Relaxed structures from a DFT study of the I2 stacking fault on (0001) in a random wurtzite Al0.833Sc0.167N alloy

They can include metastable forms and reference structures, such as a clean host or a free molecule. Learned potentials proposed many of the starting structures, and made any amorphous part.

The alloy (Al60N72Sc12), relaxed in r2SCAN:
144
Lattice="9.5503 -5.5139 0 0 11.0278 0 -1.5917 -0.919 15.1486" pbc="T T T"
Sc 8.012 -2.742 0.211
Al 3.213 0.009 0.203
Al 1.649 2.782 0.247
Al 1.547 8.255 0.236
Al 0.055 10.961 0.241
Al 4.754 -2.751 0.268
Al 6.353 0.032 0.275
Al 4.747 2.732 0.276
Al 7.966 2.718 0.253
Al 3.13 5.532 0.313
Sc 6.37 5.471 0.287
Al -0.011 5.559 0.262
N -0.122 -0.082 2.145
N 3.284 0.077 2.087
N 1.425 8.201 2.142
N 4.901 -2.849 2.24
N 6.383 -0.002 2.234
N 7.898 2.73 2.173
N 4.77 2.782 2.2
N 1.611 2.926 2.151
N -0.025 5.517 2.178
N 3.179 5.555 2.238
N 8.037 -2.794 2.288
N 6.373 5.469 2.374
Al 6.458 -1.865 2.782
Sc 3.14 -1.843 2.765
Al 7.987 0.931 2.782
Sc 1.558 0.972 2.774
Al 4.781 0.966 2.78
Al 0.027 3.726 2.822
Al 3.193 3.718 2.813
Al 1.545 6.418 2.795
Al -0.096 9.155 2.78
Al 7.955 -4.627 2.866
Al 6.354 3.628 2.85
Al 4.791 6.358 2.866
N 6.545 -1.89 4.64
N 4.635 1.008 4.67
N 8.12 1.002 4.663
N 0.044 3.704 4.733
N 3.151 3.659 4.73
N 1.597 6.442 4.695
N -0.039 9.218 4.691
N 7.989 -4.621 4.766
N 3.024 -1.732 4.84
N 1.523 0.974 4.832
N 6.367 3.597 4.762
N 4.774 6.236 4.788
Sc 4.807 -2.767 5.216
Al 8.044 -2.779 5.316
Sc 6.396 0.048 5.252
Al 3.113 0.106 5.339
Al 7.993 2.758 5.317
Al 6.429 5.432 5.313
Al 0.033 5.524 5.326
Al 3.116 5.463 5.304
Al 1.491 8.26 5.308
Al 0.002 -0.02 5.353
Al 1.575 2.787 5.371
Al 4.727 2.782 5.35
N 7.998 -2.758 7.232
N 4.906 -2.672 7.234
N 0.053 -0.038 7.249
N 3.185 0.197 7.201
N 7.977 2.713 7.212
N 2.999 5.444 7.186
N 6.543 5.427 7.224
N -0.057 5.485 7.239
N 1.431 8.177 7.183
N 6.386 0.022 7.325
N 1.541 2.776 7.283
N 4.761 2.797 7.306
Sc 4.769 6.386 7.738
Al 8.054 -4.595 7.804
Sc 3.135 -1.791 7.76
Al 4.785 0.922 7.84
Al 1.588 0.954 7.828
Al 6.442 3.632 7.79
Al 1.495 6.408 7.823
Al -0.033 9.165 7.842
Al 6.439 -1.817 7.86
Al 7.964 0.921 7.857
Al -0.023 3.691 7.868
Al 3.102 3.687 7.853
N 8.137 -4.519 9.691
N 4.777 0.735 9.716
N 1.637 0.907 9.73
N 6.531 3.607 9.66
N 1.532 6.484 9.723
N 0.032 9.192 9.747
N 6.385 -1.871 9.76
N 3.153 -1.839 9.847
N 7.964 0.914 9.757
N -0.033 3.716 9.809
N 3.045 3.775 9.762
N 4.659 6.499 9.794
Al 7.952 -2.765 10.342
Al 0.066 -0.004 10.326
Al 6.392 -0.042 10.329
Al 1.544 2.732 10.297
Sc 4.796 2.714 10.251
Al 8.033 2.732 10.348
Sc 6.421 5.539 10.321
Al -0.006 5.567 10.344
Al 3.087 5.6 10.336
Al 4.752 -2.719 10.361
Al 3.184 -0.031 10.378
Al 1.583 8.281 10.378
N 7.795 -2.87 12.239
N 0.012 -0.037 12.239
N 6.397 -0.006 12.242
N 1.563 2.597 12.162
N 8.006 2.774 12.249
N 0.008 5.683 12.23
N 3.135 5.678 12.224
N 4.768 -2.716 12.268
N 3.21 -0.007 12.289
N 4.922 2.679 12.315
N 1.599 8.319 12.29
N 6.349 5.484 12.402
Al 6.327 -1.813 12.842
Al 1.598 0.858 12.849
Al 7.951 0.96 12.844
Sc -0.055 3.684 12.79
Sc 3.176 3.675 12.797
Al 4.744 6.488 12.827
Al 7.985 -4.66 12.872
Al 3.195 -1.832 12.865
Al 4.81 0.88 12.886
Al 6.441 3.637 12.886
Al 1.577 6.521 12.889
Al 0.019 9.188 12.865
N 4.664 6.486 14.727
N 3.198 -1.838 14.805
N 6.357 -1.682 14.759
N -1.42 0.825 14.774
N 1.606 0.91 14.769
N 4.756 0.928 14.816
N 7.95 0.918 14.763
N 6.5 3.579 14.771
N 1.565 6.447 14.834
N 0.049 9.16 14.799
N 3.034 3.615 14.874
N -0.034 3.702 14.876

The alloy (Al60N72Sc12), relaxed in r2SCAN:
144
Lattice="9.5503 -5.5139 0 0 11.0278 0 0 1.838 15.1496" pbc="T T T"
Al 3.152 -0.025 0.237
Al 1.647 2.686 0.245
Al 4.808 2.753 0.229
Sc 0.035 5.543 0.243
Al 1.583 8.315 0.239
Sc 7.948 -2.82 0.25
Al 6.351 -0.014 0.268
Al 7.945 2.795 0.285
Al 6.342 5.51 0.29
Al 3.226 5.565 0.267
Al 4.723 8.275 0.268
Al 0.019 10.998 0.26
N 3.026 -0.074 2.141
N 1.474 2.665 2.15
N 4.879 2.821 2.114
N 6.498 -0.098 2.237
N 7.977 2.758 2.241
N 9.501 5.491 2.176
N 6.371 5.558 2.209
N 3.197 5.713 2.163
N 1.572 8.272 2.16
N 4.778 8.304 2.202
N 7.967 -2.803 2.346
N 0.073 5.483 2.31
Al 1.508 0.881 2.785
Sc 4.736 0.906 2.777
Al 8.044 0.895 2.793
Sc 3.15 3.741 2.761
Al 6.375 3.731 2.784
Al 1.614 6.491 2.833
Al 4.788 6.482 2.815
Al 0.036 9.204 2.778
Al 3.145 9.169 2.782
Al 6.387 -1.918 2.851
Al 9.546 -1.874 2.86
Al 7.957 6.391 2.852
N 8.132 0.87 4.65
N 1.56 0.945 4.694
N 6.231 3.77 4.671
N 4.745 6.418 4.731
N 1.634 6.465 4.74
N 3.194 9.196 4.686
N 0.168 9.273 4.66
N 6.366 -2.041 4.774
N 0.03 3.649 4.762
N 3.116 3.734 4.821
N 7.966 6.357 4.761
N 4.621 1.021 4.852
Sc 6.4 -0.017 5.22
Al 8.022 -2.838 5.312
Al 3.086 -0.015 5.31
Al 1.596 2.738 5.347
Sc 7.991 2.809 5.254
Al 4.707 2.866 5.333
Al 0.084 5.492 5.317
Al 6.323 5.543 5.347
Al 4.709 8.22 5.303
Al 1.627 8.283 5.33
Al 0.039 11.029 5.317
Al 3.167 5.545 5.368
N 8.134 -2.842 7.22
N 3.021 -0.096 7.185
N 6.498 0.082 7.236
N 1.646 2.72 7.245
N 4.779 2.956 7.197
N 0.04 5.513 7.236
N 1.533 8.243 7.244
N 4.588 8.203 7.183
N 0.017 10.983 7.212
N 7.979 2.778 7.329
N 3.133 5.532 7.28
N 6.354 5.553 7.299
Sc 6.359 -1.888 7.737
Al 1.556 0.896 7.841
Sc 4.726 0.967 7.754
Al 0.095 3.675 7.803
Al 3.181 3.71 7.825
Al 6.377 3.68 7.84
Al 4.697 6.442 7.846
Al 8.031 6.39 7.785
Al 3.085 9.164 7.827
Al 8.029 0.939 7.864
Al 1.572 6.447 7.87
Al 0.004 9.194 7.862
N 1.615 0.926 9.747
N 6.37 3.489 9.718
N 0.175 3.75 9.689
N 3.233 3.662 9.727
N 8.112 6.368 9.651
N 3.116 9.241 9.727
N 6.244 -1.776 9.786
N 4.74 0.916 9.842
N 7.971 0.881 9.767
N 1.567 6.47 9.818
N 4.644 6.531 9.751
N -0.001 9.191 9.764
Sc 8.005 -2.73 10.32
Al 9.546 -0.009 10.337
Al 7.983 2.71 10.335
Al 1.658 2.76 10.325
Al 3.155 5.484 10.296
Sc 6.389 5.467 10.257
Al 4.674 8.353 10.33
Al 3.167 0.015 10.374
Al 6.33 0.026 10.362
Al 4.778 2.723 10.38
Al 1.577 8.326 10.35
Al 0.059 11.018 10.351
N 9.4 -0.11 12.23
N 1.606 2.74 12.237
N 3.206 5.343 12.162
N 1.578 8.438 12.241
N 4.709 8.43 12.213
N 6.333 0.013 12.272
N 3.171 0.06 12.283
N 4.814 2.74 12.293
N 7.997 2.733 12.252
N 6.527 5.42 12.322
N 0.014 11.082 12.253
N 7.923 -2.776 12.398
Al 7.904 0.905 12.817
Al 9.532 3.757 12.837
Sc 1.58 6.414 12.761
Sc 4.807 6.442 12.814
Al 6.311 -1.809 12.854
Al 1.589 0.937 12.856
Al 4.77 0.922 12.874
Al 0.012 3.619 12.862
Al 3.208 3.604 12.86
Al 6.421 3.621 12.89
Al 7.998 6.425 12.929
Al 3.154 9.285 12.867
N 7.86 0.955 14.718
N 0.135 3.588 14.747
N 1.589 0.923 14.772
N 4.755 0.918 14.824
N 3.238 3.637 14.797
N 6.389 3.658 14.824
N 9.532 3.842 14.754
N 1.745 6.347 14.846
N 7.946 6.455 14.85
N 6.206 9.122 14.769
N 3.144 9.221 14.785
N 4.781 6.429 14.896

The alloy (Al60N72Sc12), relaxed in r2SCAN:
144
Lattice="9.5503 -5.5139 0 0 11.0278 0 1.5917 -0.919 15.1476" pbc="T T T"
Al 3.228 -0.071 0.22
Al 6.39 0.003 0.206
Sc 1.659 2.773 0.248
Al 4.827 2.773 0.237
Al 1.592 8.244 0.241
Al 4.74 8.256 0.242
Al 7.949 -2.756 0.268
Al 9.525 0.051 0.296
Al 7.92 2.74 0.266
Al 6.33 5.523 0.296
Sc 9.543 5.464 0.279
Al 3.185 5.569 0.288
N 3.053 -0.086 2.128
N 6.463 0.079 2.09
N 4.789 2.922 2.146
N 4.617 8.205 2.148
N 8.091 -2.848 2.241
N 7.949 2.792 2.191
N 3.171 5.525 2.2
N 6.374 5.55 2.224
N 1.53 8.248 2.164
N 9.556 0.013 2.254
N 1.674 2.72 2.315
N 9.555 5.467 2.369
Al 9.644 -1.858 2.788
Sc 6.329 -1.839 2.769
Sc 4.732 0.968 2.771
Al 7.954 0.977 2.785
Al 9.536 3.629 2.849
Al 3.215 3.73 2.834
Al 6.372 3.717 2.81
Al 4.742 6.421 2.798
Al 1.624 6.452 2.784
Al 3.09 9.156 2.776
Al 1.586 0.882 2.868
Al 7.979 6.358 2.865
N 9.73 -1.886 4.645
N 3.146 -1.808 4.688
N 7.811 1.015 4.674
N 3.232 3.707 4.741
N 6.333 3.66 4.727
N 4.788 6.445 4.698
N 1.757 6.521 4.665
N 6.209 -1.729 4.846
N 1.623 0.89 4.768
N 4.703 0.975 4.83
N 9.55 3.596 4.761
N 7.959 6.234 4.787
Sc 7.993 -2.767 5.211
Sc 9.579 0.055 5.243
Al 6.293 0.11 5.341
Al 1.679 2.736 5.316
Al 9.614 5.431 5.314
Al 3.219 5.528 5.328
Al 6.301 5.462 5.305
Al 1.628 8.275 5.319
Al 4.675 8.263 5.31
Al 3.185 -0.02 5.357
Al 4.759 2.786 5.374
Al 7.908 2.786 5.354
N 9.727 -5.601 7.223
N 8.093 -2.672 7.224
N 6.366 0.198 7.205
N 1.634 2.756 7.234
N 6.181 5.442 7.184
N 3.126 5.487 7.242
N 1.611 8.228 7.213
N 4.612 8.179 7.188
N 3.238 -0.039 7.253
N 9.572 0.022 7.316
N 4.725 2.774 7.285
N 7.942 2.797 7.311
Sc 7.951 6.386 7.728
Sc 6.323 -1.794 7.751
Al 1.688 0.919 7.805
Al 7.973 0.916 7.836
Al 4.77 0.955 7.837
Al 9.626 3.632 7.788
Al 4.68 6.407 7.823
Al 9.622 -1.816 7.855
Al 3.164 3.693 7.87
Al 6.281 3.689 7.857
Al 1.594 6.437 7.858
Al 3.147 9.167 7.851
N 7.97 0.722 9.71
N 4.82 0.908 9.745
N 1.77 0.994 9.69
N 9.713 3.606 9.653
N 4.719 6.482 9.722
N 9.566 -1.875 9.754
N 3.206 -1.833 9.762
N 6.345 -1.849 9.834
N 3.158 3.72 9.813
N 6.223 3.779 9.768
N 1.589 6.431 9.76
N 7.84 6.499 9.778
Sc 7.975 2.706 10.222
Sc 9.595 -5.491 10.305
Al 9.579 -0.056 10.342
Al 3.241 0.004 10.343
Al 4.731 2.734 10.319
Al 1.589 2.753 10.326
Al 3.174 5.577 10.337
Al 6.279 5.605 10.343
Al 4.771 -2.747 10.361
Al 7.941 -2.731 10.368
Al 6.376 -0.042 10.361
Al 1.65 8.247 10.365
N 4.755 2.601 12.199
N 1.444 2.658 12.207
N 3.182 5.71 12.217
N 6.337 5.687 12.237
N 4.788 -2.706 12.259
N 7.962 -2.743 12.286
N 3.175 -0.018 12.269
N 6.411 -0.032 12.259
N 9.592 -0.042 12.268
N 8.091 2.646 12.27
N 1.601 8.299 12.28
N 9.51 5.468 12.376
Al 3.205 -1.847 12.837
Al 4.817 0.832 12.838
Sc 3.127 3.719 12.773
Sc 6.391 3.686 12.8
Al 7.949 -4.556 12.888
Al 9.53 -1.864 12.869
Al 6.383 -1.846 12.852
Al 1.556 0.888 12.85
Al 8.001 0.861 12.857
Al 9.555 3.638 12.892
Al 1.575 6.479 12.867
Al 4.762 6.528 12.863
N 11.062 -4.542 14.741
N 3.292 9.107 14.731
N 6.413 -1.873 14.793
N 9.567 -1.84 14.808
N 4.934 0.819 14.75
N 7.973 0.899 14.776
N 9.41 3.605 14.797
N 4.769 6.443 14.779
N 7.938 6.443 14.837
N 1.56 6.461 14.803
N 6.335 3.702 14.883
N 3.17 3.842 14.86

The alloy (Al60N72Sc12), relaxed in r2SCAN:
144
Lattice="9.5503 -5.5139 0 0 11.0278 0 0 -1.838 15.1501" pbc="T T T"
Sc 7.913 6.394 0.118
Al 3.148 -1.831 0.186
Al 6.313 -1.764 0.219
Al 1.608 0.91 0.222
Al 4.799 0.935 0.203
Al 7.957 0.945 0.228
Sc 0.022 3.73 0.192
Al 1.639 6.468 0.243
Al 6.384 3.599 0.271
Al 3.239 3.658 0.284
Al 4.731 6.423 0.256
Al 0.023 9.139 0.259
N 3.053 -1.879 2.077
N 6.491 -1.754 2.145
N 1.437 1.006 2.13
N 4.894 0.99 2.101
N 8.021 0.937 2.165
N 3.188 3.628 2.205
N 6.399 3.621 2.192
N 9.53 3.677 2.184
N 4.78 6.283 2.179
N 1.623 6.441 2.159
N 7.904 -4.609 2.254
N 0.033 3.725 2.266
Al 6.417 0.065 2.744
Al 9.502 -5.51 2.794
Sc 4.76 -2.757 2.766
Al 8.022 -2.752 2.758
Sc 3.153 0.058 2.76
Al 7.976 2.737 2.799
Al 1.577 2.782 2.815
Al 4.803 2.753 2.794
Al 6.368 5.415 2.798
Al 3.173 5.465 2.78
Al 0.058 5.554 2.78
Al 1.546 8.26 2.774
N 8.121 -2.808 4.641
N 0.018 -0.026 4.724
N 6.249 0.09 4.658
N 4.742 2.726 4.724
N 7.971 2.701 4.731
N 1.621 2.764 4.737
N 6.368 5.3 4.746
N 3.191 5.511 4.694
N 0.157 5.603 4.676
N 1.572 8.3 4.691
N 3.12 0.049 4.833
N 4.64 -2.662 4.868
Sc 6.406 -3.713 5.252
Al 1.587 -0.932 5.349
Sc 7.993 -0.875 5.29
Al 4.717 -0.81 5.343
Al 0.068 1.808 5.329
Al 6.333 1.867 5.343
Al 4.716 4.533 5.304
Al 8.018 4.518 5.321
Al 1.622 4.597 5.33
Al 3.094 7.335 5.321
Al 0.04 7.365 5.318
Al 3.162 1.86 5.376
N 4.779 -0.72 7.207
N 0.035 1.829 7.248
N 4.597 4.526 7.186
N 8.133 4.51 7.223
N 1.534 4.561 7.248
N 0.014 7.311 7.217
N 3.019 7.256 7.195
N 6.501 -3.611 7.265
N 1.634 -0.953 7.254
N 3.131 1.855 7.287
N 6.361 1.878 7.308
N 7.978 -0.906 7.352
Sc 4.725 -2.711 7.757
Al 0.085 -0.005 7.828
Al 3.176 0.034 7.827
Al 6.376 0.002 7.849
Al 8.035 2.719 7.8
Al 4.694 2.766 7.846
Al 3.09 5.485 7.825
Sc 6.364 5.45 7.774
Al 1.554 8.248 7.847
Al 8.03 -2.744 7.884
Al 1.569 2.767 7.876
Al 0.007 5.519 7.862
N 6.365 -0.19 9.723
N 3.222 -0.013 9.732
N 0.155 0.071 9.721
N 8.119 2.705 9.672
N 4.636 2.859 9.749
N 3.127 5.564 9.727
N 4.736 -2.761 9.846
N 7.972 -2.794 9.782
N 1.562 2.792 9.824
N 0.001 5.514 9.76
N 6.258 5.568 9.824
N 1.613 8.276 9.756
Sc 6.38 1.793 10.237
Al 7.984 -0.961 10.339
Al 1.652 -0.919 10.335
Al 3.151 1.811 10.303
Al 1.583 4.654 10.341
Al 4.676 4.673 10.35
Al 9.542 -3.679 10.36
Al 6.331 -3.642 10.37
Al 4.768 -0.952 10.381
Sc 8 4.612 10.396
Al 0.064 7.328 10.36
Al 3.166 7.364 10.379
N 1.593 -0.941 12.247
N 3.201 1.675 12.169
N 1.599 4.776 12.219
N 4.721 4.751 12.235
N 9.395 -3.767 12.264
N 6.328 -3.638 12.273
N 4.794 -0.927 12.291
N 7.997 -0.935 12.252
N 6.511 1.736 12.283
N 0.027 7.365 12.265
N 3.166 7.409 12.292
N 7.906 4.552 12.508
Al 7.891 -2.747 12.841
Sc 1.591 2.778 12.756
Sc 4.813 2.755 12.829
Al 4.755 -2.74 12.872
Al 3.19 -0.059 12.87
Al 6.409 -0.052 12.87
Al 0.013 -0.041 12.865
Al 8.002 2.668 12.915
Al 0.001 5.545 12.864
Al 3.165 5.605 12.875
Al 6.29 5.592 12.881
Al 1.581 8.281 12.87
N 7.828 -2.669 14.724
N 0.118 -0.045 14.713
N 4.72 -2.723 14.795
N 3.202 -0.005 14.793
N 6.374 -0.022 14.772
N 7.975 2.548 14.79
N 1.774 2.841 14.815
N 0.029 5.481 14.786
N 3.181 5.539 14.781
N 6.189 5.626 14.777
N 1.57 8.269 14.78
N 4.829 2.737 14.901

The alloy (Al60N72Sc12), relaxed in r2SCAN:
144
Lattice="9.5503 -5.5139 0 0 11.0278 0 1.5917 0.919 15.1479" pbc="T T T"
Sc 7.93 6.378 0.127
Al 6.287 -1.83 0.221
Sc 9.549 -1.804 0.222
Al 4.744 0.91 0.179
Al 7.968 0.959 0.216
Al 6.397 3.629 0.238
Al 1.629 6.486 0.23
Al 3.194 9.203 0.231
Al 1.644 0.894 0.257
Al 3.179 3.695 0.251
Al 4.726 6.448 0.272
Al 0.052 9.142 0.251
N 4.645 0.871 2.072
N 8.097 1 2.142
N 6.489 3.732 2.128
N 1.631 6.485 2.147
N 3.216 9.192 2.146
N 6.375 -1.99 2.155
N 1.566 0.922 2.186
N 9.62 3.684 2.179
N 3.007 3.751 2.155
N 4.765 6.406 2.194
N 9.489 -1.847 2.314
N 7.976 6.385 2.255
Al 7.948 -2.853 2.828
Al 3.136 -0.017 2.766
Sc 6.359 -0.001 2.754
Al 9.636 0.028 2.751
Al 1.539 2.752 2.826
Sc 4.734 2.808 2.762
Al 8.015 2.816 2.756
Al 3.156 5.543 2.789
Al 6.379 5.509 2.801
Al 9.56 5.491 2.805
Al 4.766 8.231 2.776
Al 1.656 8.297 2.758
N 9.739 -0.022 4.629
N 3.166 0.026 4.685
N 1.606 2.728 4.745
N 7.843 2.846 4.666
N 3.21 5.527 4.718
N 6.322 5.484 4.731
N 9.565 5.455 4.74
N 4.787 8.272 4.69
N 1.756 8.352 4.656
N 7.955 -2.958 4.78
N 4.709 2.803 4.834
N 6.239 0.096 4.858
Sc 8.016 -0.937 5.245
Al 9.607 -3.757 5.336
Al 4.693 -0.934 5.316
Al 6.31 1.947 5.343
Sc 9.591 1.897 5.299
Al 1.665 4.571 5.329
Al 7.92 4.626 5.344
Al 6.304 7.291 5.312
Al 3.217 7.354 5.323
Al 1.636 10.115 5.312
Al 3.18 1.821 5.354
Al 4.746 4.617 5.373
N 9.725 -3.763 7.236
N 4.615 -1.013 7.19
N 6.371 2.038 7.209
N 1.628 4.589 7.247
N 3.125 7.318 7.244
N 6.185 7.281 7.19
N 1.607 10.064 7.213
N 8.099 -0.844 7.257
N 3.227 1.803 7.255
N 4.718 4.612 7.286
N 7.951 4.634 7.308
N 9.571 1.854 7.36
Sc 7.953 -2.815 7.762
Al 3.148 -0.024 7.843
Sc 6.32 0.046 7.756
Al 1.679 2.753 7.827
Al 4.768 2.791 7.829
Al 6.285 5.521 7.845
Al 9.626 5.471 7.803
Al 4.68 8.243 7.822
Al 9.625 0.017 7.887
Al 7.967 2.761 7.853
Al 3.159 5.525 7.879
Al 1.6 8.275 7.868
N 3.207 0.005 9.748
N 7.958 2.569 9.729
N 4.814 2.745 9.734
N 1.751 2.829 9.718
N 9.711 5.455 9.676
N 6.228 5.613 9.748
N 4.717 8.322 9.721
N 7.849 -2.702 9.815
N 6.332 -0.002 9.844
N 9.565 -0.036 9.783
N 3.15 5.55 9.829
N 1.592 8.269 9.766
Sc 7.97 4.55 10.248
Al 3.244 1.835 10.334
Al 9.574 1.794 10.348
Al 4.742 4.57 10.303
Al 3.178 7.413 10.34
Al 6.267 7.429 10.341
Sc 9.595 -3.657 10.381
Al 4.759 -0.907 10.373
Al 7.925 -0.887 10.368
Al 6.361 1.806 10.382
Al 1.579 4.589 10.365
Al 1.663 10.086 10.359
N 3.187 1.812 12.246
N 4.789 4.441 12.169
N 3.195 7.539 12.215
N 6.31 7.507 12.225
N 4.762 -0.863 12.28
N 7.924 -0.888 12.268
N 6.383 1.831 12.294
N 9.584 1.817 12.268
N 1.426 4.495 12.272
N 8.099 4.493 12.301
N 1.632 10.125 12.26
N 9.512 -3.721 12.492
Sc 3.166 5.541 12.742
Sc 6.398 5.52 12.836
Al 7.891 -2.694 12.862
Al 3.19 0.008 12.879
Al 6.351 0.009 12.857
Al 9.475 0.001 12.861
Al 1.614 2.708 12.877
Al 4.775 2.706 12.86
Al 7.991 2.703 12.885
Al 9.607 5.427 12.898
Al 1.596 8.308 12.855
Al 4.76 8.369 12.877
N 7.792 -2.684 14.746
N 1.733 2.694 14.738
N 3.201 -0.01 14.796
N 6.327 0.017 14.767
N 9.397 0.073 14.761
N 7.941 2.731 14.804
N 4.778 2.777 14.772
N 9.595 5.304 14.766
N 3.306 5.621 14.79
N 1.62 8.251 14.765
N 4.772 8.311 14.788
N 6.394 5.507 14.917

The alloy (Al60N72Sc12), relaxed in r2SCAN:
144
Lattice="9.5503 -5.5139 0 0 11.0278 0 -1.5917 0.919 15.1467" pbc="T T T"
Sc 7.918 6.397 0.126
Al 6.264 -1.79 0.241
Sc 9.516 -1.781 0.18
Al 1.628 0.873 0.189
Al 4.801 0.942 0.224
Al 7.946 0.956 0.214
Al 3.264 3.687 0.248
Al 0.05 9.129 0.24
Al 3.181 9.162 0.233
Al 6.396 3.625 0.269
Al 4.737 6.447 0.264
Al 1.625 6.451 0.261
N 1.469 0.86 2.077
N 4.907 0.997 2.148
N 8 0.969 2.131
N 3.299 3.729 2.139
N 6.312 -1.841 2.175
N 6.428 3.678 2.197
N -0.176 3.772 2.25
N 1.594 6.409 2.19
N 4.787 6.397 2.185
N 3.2 9.037 2.159
N 0.042 9.179 2.151
N 7.913 6.439 2.259
Al 6.452 0.012 2.71
Al 7.885 -2.753 2.826
Sc 3.178 -0.008 2.769
Sc 1.55 2.8 2.783
Al 4.825 2.809 2.768
Al 8.022 2.779 2.753
Al 3.201 5.512 2.79
Al 6.361 5.489 2.813
Al -0.021 5.567 2.811
Al 1.593 8.232 2.782
Al 4.781 8.185 2.783
Al -0.054 11.008 2.77
N 6.551 -0.047 4.593
N -0.018 0.025 4.693
N 4.656 2.837 4.678
N 8.121 2.835 4.655
N 0.029 5.546 4.735
N 3.148 5.488 4.723
N 6.361 5.451 4.747
N 4.784 8.072 4.733
N 1.608 8.277 4.694
N 7.955 -2.778 4.751
N 3.055 0.094 4.871
N 1.524 2.804 4.851
Sc 4.833 -0.943 5.244
Al 8.032 -0.941 5.325
Sc 6.409 1.878 5.285
Al 7.994 4.601 5.309
Al 3.131 7.297 5.3
Al 6.418 7.27 5.332
Al 0.038 7.365 5.332
Al 1.506 10.096 5.323
Al -0.016 1.824 5.355
Al 3.122 1.944 5.354
Al 1.564 4.624 5.374
Al 4.732 4.617 5.353
N 6.535 -3.761 7.234
N 7.994 -0.922 7.247
N 3.184 2.035 7.216
N 7.971 4.551 7.211
N -0.056 7.323 7.249
N 3.009 7.285 7.182
N 1.428 10.015 7.196
N 4.92 -0.849 7.255
N 0.036 1.805 7.258
N 6.389 1.85 7.349
N 1.536 4.616 7.287
N 4.764 4.632 7.316
Al 8.04 -2.758 7.829
Sc 3.138 0.043 7.752
Al 1.581 2.793 7.829
Al 4.784 2.755 7.849
Al 3.1 5.525 7.848
Al 6.442 5.472 7.799
Al 1.5 8.244 7.824
Sc 4.771 8.214 7.775
Al -0.039 11.005 7.846
Al 6.442 0.015 7.889
Al 7.966 2.762 7.865
Al -0.024 5.528 7.878
N 8.115 -2.684 9.726
N 4.776 2.564 9.723
N 1.629 2.746 9.734
N 6.532 5.458 9.671
N 1.534 8.32 9.723
N 0.022 0.004 9.755
N 3.145 -0.003 9.839
N 6.38 -0.036 9.785
N 7.96 2.755 9.762
N -0.032 5.548 9.827
N 3.043 5.617 9.753
N 4.665 8.329 9.822
Sc 4.791 4.549 10.23
Al 0.061 1.836 10.338
Al 6.392 1.795 10.344
Al 1.557 4.569 10.307
Al -0.007 7.409 10.341
Al 3.083 7.433 10.347
Sc 6.408 -3.66 10.388
Al 1.578 -0.909 10.374
Al 4.736 -0.883 10.37
Al 7.948 -0.921 10.369
Al 3.177 1.804 10.378
Al 8.026 4.57 10.361
N 1.609 4.435 12.176
N 0.01 7.528 12.217
N 3.13 7.514 12.228
N 7.795 -1.008 12.278
N 1.583 -0.869 12.282
N 4.729 -0.879 12.269
N 0.007 1.81 12.254
N 3.204 1.83 12.288
N 6.402 1.821 12.258
N 4.928 4.496 12.276
N 7.994 4.605 12.265
N 6.32 7.309 12.499
Al 6.281 0.01 12.847
Sc -0.004 5.534 12.765
Sc 3.232 5.522 12.812
Al 7.975 -2.802 12.866
Al 4.702 -2.679 12.872
Al 0.007 -0.005 12.868
Al 3.159 0.019 12.876
Al 1.606 2.7 12.87
Al 4.813 2.712 12.87
Al 7.963 2.783 12.859
Al 6.419 5.426 12.91
Al 1.573 8.359 12.878
N 6.184 0.088 14.735
N -1.462 2.703 14.718
N 4.604 -2.647 14.759
N 3.114 0.041 14.802
N 7.988 2.711 14.775
N 1.621 2.759 14.794
N 4.772 2.755 14.774
N 6.407 5.308 14.786
N 0.155 5.582 14.827
N 1.579 8.28 14.787
N 0.018 10.989 14.775
N 3.26 5.528 14.879
